Relaxed surfaces of SrGa2Sb2O7 (R32)

Miller indices refer to the conventional cell with roughly a = 5.4 Å, c = 24.1 Å. A slab's termination, or an adsorbate's site, needn't be the most stable one. Unless it was free, the lattice is the bulk crystal's, which may come from another functional.

A (0001) slab (8 Ga, 28 O, 8 Sb and 4 Sr atoms), relaxed in r2SCAN with the first 22 atoms held:
48
Lattice="5.4221 0 0 0 9.3914 0 0 0 31.3457" pbc="T T F"
O 4.763 1.518 13.258
O 1.727 3.366 13.258
O 4.355 4.508 13.258
O 2.052 6.213 13.258
O 4.438 8.062 13.258
O 1.644 9.204 13.258
Ga 0 3.13 13.876
Ga 2.711 7.826 13.876
Sb 0 0 14.32
Sb 2.711 4.696 14.32
O 0 3.13 15.673
O 2.711 7.826 15.673
Sb 2.711 1.565 17.026
Sb 0 6.261 17.026
Ga 0 3.13 17.47
Ga 2.711 7.826 17.47
O 2.052 0.048 18.088
O 4.355 1.753 18.088
O 1.727 2.895 18.088
O 4.763 4.743 18.088
O 1.644 6.449 18.088
O 4.438 7.591 18.088
O 0.603 0.98 8.155
Sb 0.119 2.822 8.841
Sb 2.658 7.818 9.053
Ga 0.078 0.096 9.655
O 1.851 3.1 9.874
O 4.396 8.027 9.939
Ga 2.873 4.559 9.972
O 2.067 6.171 9.992
O 4.609 4.558 10.13
O 4.777 1.689 10.316
O 1.689 8.87 10.385
Sr 0.049 6.335 11.634
Sr 2.723 1.496 11.709
Sr 0.012 0.07 19.637
Sr 2.76 4.622 19.712
O 4.4 2.087 20.961
O 2.066 9.267 21.03
O 1.898 6.398 21.216
O 1.684 2.929 21.407
O 4.778 4.785 21.354
Ga 0.162 6.398 21.374
O 4.562 7.857 21.472
Ga 2.789 1.47 21.691
Sb 5.369 3.139 22.293
Sb 2.83 8.135 22.505
O 3.315 0.585 23.191

A (0001) slab (4 Ga, 14 O, 4 Sb and 2 Sr atoms), relaxed in r2SCAN with the first 8 atoms held:
24
Lattice="5.4221 0 0 -2.7111 4.6957 0 0 0 29.9926" pbc="T T F"
O -0.659 1.518 13.258
O 1.727 3.366 13.258
O -1.067 4.508 13.258
Ga 0 3.13 13.876
Sb 0 0 14.32
O 0 3.13 15.673
Sb 2.711 1.565 17.026
Ga 0 3.13 17.47
O 0 0 7.693
Sb 0 3.13 9.021
Ga 0 0 9.475
O -0.643 1.627 10.126
O 1.624 3.325 10.126
O -0.981 4.44 10.126
Sr 2.711 1.565 11.589
O 2.076 0.049 18.12
O 4.341 1.773 18.12
O 1.716 2.873 18.12
Sr 0 0 19.582
O -0.965 1.774 21.259
O 1.657 2.973 21.259
O -0.692 4.645 21.259
Ga 2.711 1.565 21.849
Sb 0 3.13 22.322

A (01-12) slab (6 Ga, 21 O, 6 Sb and 3 Sr atoms), relaxed in r2SCAN with the first 12 atoms held:
36
Lattice="5.4221 0 0 0 8.5654 0 0 0 27.8938" pbc="T T F"
O 2.711 0.85 12.071
Sr 0 5.133 12.071
Ga 2.711 2.523 12.728
O 2.052 6.578 12.69
O 4.438 3.012 13.172
Sb 0 1.538 14.022
O 1.644 2.595 14.236
O 4.355 5.955 14.277
Sb 2.711 7.012 14.49
O 1.727 5.538 15.34
O 4.763 1.971 15.823
Ga 0 6.027 15.785
O 3.709 4.51 7.409
Sr 2.439 6.439 7.725
O 5.019 6.919 8.222
Ga 4.957 4.987 8.575
O 1.298 4.735 8.936
Sb 2.548 3.337 9.58
Sb 5.377 8.299 9.601
O 1.794 7.638 9.836
O 4.052 4.484 10.121
O 4.518 7.303 11.028
O 1.865 3.543 11.431
Ga 2.743 7.76 11.443
Sr 2.766 3.389 16.291
O 4.943 7.607 16.547
Ga 5.208 0.732 17.121
O 5.036 4.717 17.075
O 1.516 1.075 17.573
O 4.024 1.327 18.439
O 2.085 3.986 18.573
Sb 0.42 5.045 18.861
Sb 2.475 0.228 19.051
Ga 3.277 2.937 19.544
O 4.782 3.815 19.901
O 2.331 1.631 20.377

A (10-14) slab (6 Ga, 21 O, 6 Sb and 3 Sr atoms), relaxed in r2SCAN with the first 12 atoms held:
36
Lattice="5.4221 0 0 0 10.1373 0 0 0 25.3989" pbc="T T F"
O 4.438 8.55 11.393
Ga 2.711 7.919 11.59
O 4.763 2.702 11.766
Sb 0 4.475 12.304
O 1.644 9.256 12.291
Sr 2.711 1.437 12.699
O 2.711 6.506 12.699
O 1.644 3.756 13.107
Sb 0 8.537 13.095
O 4.763 0.172 13.633
Ga 2.711 5.092 13.809
O 4.438 4.461 14.006
O 1.846 5.431 7.853
Ga 0.191 4.996 8.285
O 1.934 9.787 8.267
Sb 2.635 1.372 8.505
O 4.459 6.363 8.568
O 4.942 3.504 8.874
Sr 0.038 8.726 9.095
O 4.299 0.79 9.463
Sb 2.883 5.592 9.514
O 2.071 7.318 9.97
Ga 5.347 2.156 10.082
O 1.712 1.801 10.258
O 1.712 1.073 15.141
Ga 5.347 0.718 15.317
O 2.071 5.694 15.429
O 4.299 2.084 15.936
Sb 2.883 7.419 15.885
Sr 0.038 4.285 16.303
O 4.942 9.507 16.524
O 4.459 6.649 16.831
Sb 2.635 1.502 16.894
O 1.934 3.225 17.132
Ga 0.191 8.015 17.114
O 1.846 7.581 17.546

A (10-11) slab (12 Ga, 42 O, 12 Sb and 6 Sr atoms), relaxed in r2SCAN with the first 28 atoms held:
72
Lattice="5.4221 0 0 0 16.2501 0 0 0 29.2233" pbc="T T F"
O 2.052 1.551 12.308
O 4.763 9.676 12.308
Sr 0 0 12.564
Sr 2.711 8.125 12.564
O 4.763 6.574 12.82
O 2.052 14.699 12.82
Sb 2.711 2.886 13.592
Sb 0 11.011 13.592
O 4.355 1.88 13.981
O 1.644 10.005 13.981
Ga 0 6.278 14.521
Ga 2.711 14.403 14.521
O 1.727 6.93 14.633
O 4.438 15.055 14.633
O 0 4.515 14.868
O 2.711 12.64 14.868
O 1.727 2.1 15.102
O 4.438 10.225 15.102
Ga 0 2.752 15.214
Ga 2.711 10.877 15.214
O 4.355 7.15 15.754
O 1.644 15.275 15.754
Sb 2.711 6.144 16.143
Sb 0 14.269 16.143
O 4.763 2.456 16.916
O 2.052 10.581 16.916
Sr 2.711 0.905 17.172
Sr 0 9.03 17.172
O 4.887 16.104 7.992
O 2.405 6.445 8.285
Sr 0.194 7.108 8.582
Sb 5.286 1.581 8.687
Sr 2.779 15.312 8.731
Sb 3.096 10.307 8.83
O 3.803 12.139 9.099
O 4.766 9.372 9.294
O 1.599 1.007 9.44
Ga 2.708 5.474 9.758
O 4.521 5.681 10.116
Ga 5.099 13.111 10.1
O 1.296 14.023 10.117
O 2.178 3.789 10.215
O 4.314 1.385 10.431
O 2.088 9.596 10.407
Ga 2.592 2.071 10.577
Ga 0.294 10.025 10.747
O 3.971 14.38 10.805
O 1.591 6.378 11.062
O 0.441 11.796 11.068
Sb 2.457 13.24 11.557
Sb 0.158 5.154 11.67
O 1.978 7.416 17.389
O 4.799 15.573 17.479
Sb 2.735 12.171 17.896
Sb 5.381 3.977 18.032
O 4.4 11.179 18.275
O 1.606 3.04 18.608
Ga 2.403 7.492 19.207
Ga 5.336 15.184 19.22
O 1.734 15.285 19.226
O 4.116 8.104 19.297
Ga 2.682 4.204 19.514
O 4.31 3.495 19.586
O 1.668 12.148 19.553
O 1.242 8.773 19.758
Ga 5.311 11.753 19.768
O 4.476 13.542 19.825
O 2.078 5.794 19.878
O 4.153 16.061 20.312
Sb 2.909 14.612 20.689
Sb 5.116 8.656 20.925
O 4.892 10.577 21.069

A (11-20) slab (8 Ga, 28 O, 8 Sb and 4 Sr atoms), relaxed in r2SCAN with the first 18 atoms held:
48
Lattice="8.5654 0 0 -3.4324 8.7417 0 0 0 26.1618" pbc="T T F"
O 4.283 0 11.396
Ga 5.955 0.657 11.396
Sb 1.879 2.419 11.396
Sr -1.716 4.371 11.396
Sb 3.254 6.322 11.396
Ga -0.822 8.085 11.396
O 0.822 2.206 13.04
O 4.311 6.536 13.04
O 6.444 1.102 13.122
O -1.311 7.64 13.122
O 5.404 3.752 13.447
O -0.271 4.99 13.447
Sr 0 0 14.107
Sb 4.97 1.951 14.107
Ga 0.894 3.714 14.107
O 2.567 4.371 14.107
Ga 4.239 5.028 14.107
Sb 0.163 6.79 14.107
O 5.554 3.754 8.02
O -0.421 4.988 8.02
O -0.205 2.304 8.111
O 5.338 6.438 8.111
Sb 6.357 2.086 8.278
Sb -1.224 6.656 8.278
O 2.567 4.371 8.394
Ga 0.84 3.838 8.661
Ga 4.293 4.903 8.661
Sr 0 0 8.994
O 6.3 2.103 10.271
O -1.167 6.638 10.271
O 0.541 3.508 10.487
O 4.592 5.233 10.487
O 1.419 0.623 10.761
O 3.714 8.119 10.761
O 5.859 2.171 15.798
O 0.268 3.176 15.793
O 4.865 5.566 15.793
O -0.726 6.571 15.798
O 1.435 0.603 16.164
O 3.698 8.139 16.164
Sr -1.716 4.371 16.436
Ga 5.976 0.68 16.927
Ga -0.843 8.062 16.927
O 4.283 0 17.258
Sb 0.696 1.997 17.339
Sb 4.437 6.745 17.339
O 7.394 1.589 17.841
O -2.261 7.153 17.841
